Relaxed structures: Fm-3m Al(100) on Fd-3m Mg2GeO4(110)

6 cells of Al(100) on 1 of Mg2GeO4(110), with [011] along [1-10]; the film is strained by +3.3% and −2.6% in the plane and −0.2% along its normal. The learned potential PET-MAD placed the film on the substrate, for up to three pairs of terminations. DFT then relaxed up to 6 Å on each side of the interface, with the rest of the substrate held and the rest of the film rigid, and the same atoms of each slab alone.

The interface (Al36Ge14Mg28O56), relaxed in r2SCAN+rVV10:
134
Lattice="5.813 0 0 0 8.2208 0 0 0 46.08" pbc="T T F"
O 2.907 1.043 6.843
O 2.904 5.51 6.931
Mg 2.905 7.395 6.87
Ge 2.905 2.056 8.225
Mg 1.589 5.014 8.245
Mg 4.221 5.012 8.244
O 1.411 7.191 8.246
O 4.403 7.188 8.245
O 1.477 3.071 8.328
O 4.332 3.071 8.33
Ge 0 8.011 8.715
Mg 5.812 3.098 9.622
O 5.811 5.191 9.65
O 2.906 0.982 9.758
O -0.001 1.071 9.833
O 2.906 5.163 9.803
Mg 2.905 7.173 9.754
Mg 1.488 1.073 11.224
Mg 4.324 1.074 11.224
O 1.438 3.105 11.218
O 4.374 3.105 11.217
Ge 2.906 4.101 11.209
Ge 5.811 6.112 11.192
O 1.418 7.195 11.167
O 4.393 7.195 11.167
O 0 1.03 12.66
O 2.907 1.026 12.66
Mg 0 3.083 12.663
O 0 5.136 12.665
O 2.907 5.14 12.665
Mg 2.907 7.193 12.663
Ge 0 0 14.116
Ge 2.907 2.055 14.116
O 1.45 3.085 14.116
O 4.362 3.085 14.116
Mg 1.453 5.138 14.116
Mg 4.36 5.138 14.116
O 1.456 7.191 14.116
O 4.357 7.191 14.116
O 0 1.03 15.572
O 2.907 1.026 15.572
Mg 0 3.083 15.569
O 0 5.136 15.566
O 2.907 5.14 15.566
Mg 2.907 7.193 15.569
Mg 1.453 1.028 17.023
Mg 4.36 1.028 17.023
O 1.45 3.081 17.023
O 4.362 3.081 17.023
Ge 2.907 4.11 17.023
Ge 0 6.166 17.023
O 1.456 7.195 17.023
O 4.357 7.195 17.023
O 0 1.03 18.473
O 2.907 1.026 18.473
Mg 0 3.083 18.476
O 0 5.136 18.479
O 2.907 5.14 18.479
Mg 2.907 7.193 18.476
Ge 0 0 19.929
Ge 2.907 2.055 19.929
O 1.45 3.085 19.929
O 4.362 3.085 19.929
Mg 1.453 5.138 19.929
Mg 4.36 5.138 19.929
O 1.456 7.191 19.929
O 4.357 7.191 19.929
O 0 1.03 21.385
O 2.907 1.026 21.385
Mg 0 3.083 21.382
O 0 5.136 21.379
O 2.907 5.14 21.379
Mg 2.907 7.193 21.382
Mg 1.435 1.02 22.836
Mg 4.37 1.017 22.828
O 4.353 3.086 22.832
Ge 2.905 4.106 22.811
O 1.457 7.178 22.836
O 4.352 7.171 22.848
O 1.45 3.09 22.865
Ge 0.002 6.16 22.853
O 5.801 1.035 24.222
O 2.902 1.034 24.3
Mg 5.787 3.067 24.324
O 2.889 5.115 24.271
O 5.804 5.138 24.338
Mg 2.901 7.188 24.303
Ge 2.962 2.154 25.655
O 4.367 3.14 25.741
Mg 1.487 5.137 25.727
Mg 4.304 5.165 25.723
O 1.421 7.171 25.73
Ge 0.014 0.129 25.835
O 4.359 7.25 25.803
O 1.392 3.043 25.853
O 2.891 5.313 27.099
Mg 2.826 7.407 27.143
O 2.663 1.357 27.275
Al 0.791 2.049 27.401
Al 3.169 4.734 28.739
Al 3.837 1.834 28.964
Al 0.053 4.081 28.98
Al 0.987 7.116 29.419
Al 4.079 7.302 29.579
Al 2.167 3.148 30.843
Al 2.467 0.492 31.184
Al 2.503 5.811 31.25
Al 5.496 0.45 31.31
Al 5.207 3.087 31.33
Al 5.435 5.789 31.329
Al 3.882 1.749 33.294
Al 1.044 1.787 33.271
Al 1.046 4.475 33.281
Al 3.901 4.477 33.282
Al 1.026 7.244 33.3
Al 3.932 7.239 33.258
Al 2.465 0.387 35.262
Al 5.372 0.387 35.262
Al 2.465 3.127 35.262
Al 5.372 3.127 35.262
Al 2.465 5.868 35.262
Al 5.372 5.868 35.262
Al 1.012 1.754 37.269
Al 3.918 1.754 37.269
Al 1.012 4.495 37.269
Al 3.918 4.495 37.269
Al 1.012 7.235 37.269
Al 3.918 7.235 37.269
Al 2.464 0.385 39.293
Al 5.371 0.385 39.293
Al 2.464 3.125 39.293
Al 5.371 3.125 39.293
Al 2.464 5.865 39.293
Al 5.371 5.865 39.293

The strained slab of Fm-3m Al(100) alone (Al36), relaxed in r2SCAN+rVV10:
36
Lattice="5.813 0 0 0 8.2208 0 0 0 24" pbc="T T F"
Al 0.983 1.758 6.971
Al 3.889 1.758 6.971
Al 0.983 4.498 6.971
Al 3.889 4.498 6.971
Al 0.983 7.238 6.971
Al 3.889 7.238 6.971
Al 2.436 0.388 9.012
Al 5.343 0.388 9.012
Al 2.436 3.128 9.012
Al 5.343 3.128 9.012
Al 2.436 5.868 9.012
Al 5.343 5.868 9.012
Al 0.983 1.759 11.034
Al 3.889 1.759 11.034
Al 0.983 4.499 11.034
Al 3.889 4.499 11.034
Al 0.983 7.239 11.034
Al 3.889 7.239 11.034
Al 2.436 0.389 13.006
Al 5.343 0.389 13.006
Al 2.436 3.13 13.006
Al 5.343 3.13 13.006
Al 2.436 5.87 13.006
Al 5.343 5.87 13.006
Al 0.983 1.757 15.012
Al 3.889 1.757 15.012
Al 0.983 4.497 15.012
Al 3.889 4.497 15.012
Al 0.983 7.237 15.012
Al 3.889 7.237 15.012
Al 2.435 0.387 17.037
Al 5.342 0.387 17.037
Al 2.435 3.127 17.037
Al 5.342 3.127 17.037
Al 2.435 5.867 17.037
Al 5.342 5.867 17.037

The interface (Al36Ge14Mg28O56), relaxed in r2SCAN+rVV10:
134
Lattice="5.813 0 0 0 8.2208 0 0 0 46.08" pbc="T T F"
O 5.525 0.49 6.932
Mg 3.732 8.115 7.005
O 2.497 1.212 7.265
O 1.515 7.002 8.531
O 4.389 6.987 8.515
Ge 0.138 8.104 8.466
Ge 2.799 2.208 8.605
O 4.234 3.234 8.601
O 1.434 3.309 8.657
Mg 4.329 5.1 8.943
Mg 1.44 5.15 9
O 0.042 0.932 9.94
Mg 5.754 2.958 9.889
Mg 2.935 7.283 9.979
O 2.915 1.078 10.059
O 5.776 5.124 10.202
O 2.908 5.2 10.232
Mg 1.46 1.031 11.499
Mg 4.362 1.029 11.504
O 1.438 3.066 11.532
O 4.372 3.061 11.525
O 1.457 7.21 11.525
O 4.354 7.224 11.528
Ge 2.903 4.057 11.592
Ge 5.807 6.214 11.595
O 0 1.03 12.99
O 2.907 1.026 12.99
Mg 0 3.083 12.993
O 0 5.136 12.996
O 2.907 5.14 12.996
Mg 2.907 7.193 12.993
Ge 0 0 14.446
Ge 2.907 2.055 14.446
O 1.45 3.085 14.446
O 4.362 3.085 14.446
Mg 1.453 5.138 14.446
Mg 4.36 5.138 14.446
O 1.456 7.191 14.446
O 4.357 7.191 14.446
O 0 1.03 15.902
O 2.907 1.026 15.902
Mg 0 3.083 15.899
O 0 5.136 15.897
O 2.907 5.14 15.897
Mg 2.907 7.193 15.899
Mg 1.453 1.028 17.353
Mg 4.36 1.028 17.353
O 1.45 3.081 17.353
O 4.362 3.081 17.353
Ge 2.907 4.11 17.353
Ge 0 6.166 17.353
O 1.456 7.195 17.353
O 4.357 7.195 17.353
O 0 1.03 18.803
O 2.907 1.026 18.803
Mg 0 3.083 18.806
O 0 5.136 18.809
O 2.907 5.14 18.809
Mg 2.907 7.193 18.806
Ge 0 0 20.259
Ge 2.907 2.055 20.259
O 1.45 3.085 20.259
O 4.362 3.085 20.259
Mg 1.453 5.138 20.259
Mg 4.36 5.138 20.259
O 1.456 7.191 20.259
O 4.357 7.191 20.259
O 0 1.03 21.715
O 2.907 1.026 21.715
Mg 0 3.083 21.712
O 0 5.136 21.71
O 2.907 5.14 21.71
Mg 2.907 7.193 21.712
Mg 1.452 1.031 23.164
Mg 4.361 1.031 23.164
O 1.451 3.085 23.167
O 4.362 3.085 23.167
Ge 2.907 4.104 23.16
Ge 0 6.158 23.166
O 1.448 7.188 23.16
O 4.365 7.188 23.16
O 0 1.014 24.621
O 2.907 0.997 24.623
O 2.907 5.149 24.619
O 0 5.155 24.649
Mg 2.907 7.169 24.581
Mg 0 3.058 24.696
Ge 2.907 2.172 25.973
O 1.475 3.127 26.011
O 4.339 3.127 26.011
Mg 1.457 5.091 26.061
Mg 4.357 5.091 26.06
O 1.45 7.172 26.06
O 4.364 7.173 26.06
Ge 0.001 8.21 26.065
Mg 2.907 7.428 27.401
O 2.908 1.208 27.54
O 0 0.982 27.568
Al 1.41 1.282 28.852
Al 4.405 1.283 28.852
Al 1.447 4.073 29.088
Al 4.372 4.073 29.087
Al 1.365 6.725 29.464
Al 4.454 6.725 29.463
Al 0.003 2.605 31.038
Al 2.909 2.629 31.04
Al 2.91 5.338 31.219
Al 2.91 8.176 31.159
Al 0.003 5.286 31.289
Al 0.003 8.166 31.264
Al 1.474 1.273 33.184
Al 4.346 1.273 33.184
Al 1.468 3.971 33.189
Al 4.351 3.971 33.189
Al 1.469 6.735 33.195
Al 4.35 6.735 33.195
Al 0.003 2.624 35.164
Al 2.91 2.624 35.164
Al 0.003 5.365 35.164
Al 2.91 5.365 35.164
Al 0.003 8.105 35.164
Al 2.91 8.105 35.164
Al 1.456 1.252 37.17
Al 4.362 1.252 37.17
Al 1.456 3.992 37.17
Al 4.362 3.992 37.17
Al 1.456 6.732 37.17
Al 4.362 6.732 37.17
Al 0.002 2.622 39.194
Al 2.909 2.622 39.194
Al 0.002 5.362 39.194
Al 2.909 5.362 39.194
Al 0.002 8.102 39.194
Al 2.909 8.102 39.194
